Relaxed crystal structures

Fe4CoNi3 (Im-3m), relaxed in r2SCAN:
{"group": "Im-3m", "cell": {"a": 5.681}, "sites": [["Fe", "8c", 0.25, 0.25, 0.25], ["Co", "2a", 0, 0, 0], ["Ni", "6b", 0, 0.5, 0.5]]}

Fe3CoN (P4/mmm), relaxed in r2SCAN:
{"group": "P4/mmm", "cell": {"a": 3.835, "c": 3.647}, "sites": [["Fe", "1a", 0, 0, 0], ["Co", "1c", 0.5, 0.5, 0], ["Fe", "2e", 0, 0.5, 0.5], ["N", "1d", 0.5, 0.5, 0.5]]}

Fe7Co8Sn (Pm-3m), relaxed in r2SCAN:
{"group": "Pm-3m", "cell": {"a": 5.759}, "sites": [["Sn", "1a", 0, 0, 0], ["Fe", "3d", 0.5, 0, 0], ["Fe", "3c", 0, 0.5, 0.5], ["Fe", "1b", 0.5, 0.5, 0.5], ["Co", "8g", 0.2576, 0.2576, 0.2576]]}

Fe5CoSn2 (Amm2), relaxed in r2SCAN:
{"group": "Amm2", "cell": {"a": 4.302, "b": 5.469, "c": 9.578}, "sites": [["Sn", "2a", 0, 0, 0.3333], ["Co", "2a", 0, 0, 0.8504], ["Fe", "4d", 0, 0.2238, 0.0752], ["Sn", "2b", 0.5, 0, 0.6708], ["Fe", "2b", 0.5, 0, 0.1529], ["Fe", "4e", 0.5, 0.2252, 0.9288]]}

HfFe7Co8 (Pm-3m), relaxed in r2SCAN:
{"group": "Pm-3m", "cell": {"a": 5.769}, "sites": [["Hf", "1a", 0, 0, 0], ["Fe", "3d", 0.5, 0, 0], ["Fe", "3c", 0, 0.5, 0.5], ["Fe", "1b", 0.5, 0.5, 0.5], ["Co", "8g", 0.2569, 0.2569, 0.2569]]}

Fe7Co8Sb (Pm-3m), relaxed in r2SCAN:
{"group": "Pm-3m", "cell": {"a": 5.766}, "sites": [["Sb", "1a", 0, 0, 0], ["Fe", "3d", 0.5, 0, 0], ["Fe", "3c", 0, 0.5, 0.5], ["Fe", "1b", 0.5, 0.5, 0.5], ["Co", "8g", 0.2569, 0.2569, 0.2569]]}

Fe7Co8In (Pm-3m), relaxed in r2SCAN:
{"group": "Pm-3m", "cell": {"a": 5.748}, "sites": [["In", "1a", 0, 0, 0], ["Fe", "3d", 0.5, 0, 0], ["Fe", "3c", 0, 0.5, 0.5], ["Fe", "1b", 0.5, 0.5, 0.5], ["Co", "8g", 0.2583, 0.2583, 0.2583]]}

Fe7Co8Sn (I4/mmm), relaxed in r2SCAN:
{"group": "I4/mmm", "cell": {"a": 4.056, "c": 23.182}, "sites": [["Fe", "2a", 0, 0, 0], ["Fe", "4e", 0, 0, 0.1284], ["Fe", "4e", 0, 0, 0.25], ["Fe", "4e", 0, 0, 0.3715], ["Co", "8g", 0, 0.5, 0.069], ["Co", "8g", 0, 0.5, 0.1894], ["Sn", "2b", 0, 0, 0.5]]}

Fe7Co8Sn (R-3m), relaxed in r2SCAN:
{"group": "R-3m", "cell": {"a": 4.06, "c": 40.104}, "sites": [["Sn", "3a", 0, 0, 0], ["Co", "6c", 0, 0, 0.066], ["Fe", "6c", 0, 0, 0.1261], ["Co", "6c", 0, 0, 0.187], ["Fe", "6c", 0, 0, 0.2478], ["Co", "6c", 0, 0, 0.3085], ["Fe", "6c", 0, 0, 0.3775], ["Co", "6c", 0, 0, 0.4388], ["Fe", "3b", 0, 0, 0.5]]}
